Relaxed crystal structures

ThN2 (Pa-3), relaxed in r2SCAN:
{"group": "Pa-3", "cell": {"a": 5.629}, "sites": [["Th", "4a", 0, 0, 0], ["N", "8c", 0.4236, 0.4236, 0.4236]]}

ThN2 (Pbca), no spin, relaxed in r2SCAN:
{"group": "Pbca", "cell": {"a": 4.984, "b": 5.172, "c": 6.312}, "sites": [["Th", "4a", 0, 0, 0], ["N", "8c", 0.4867, 0.4587, 0.3909]]}
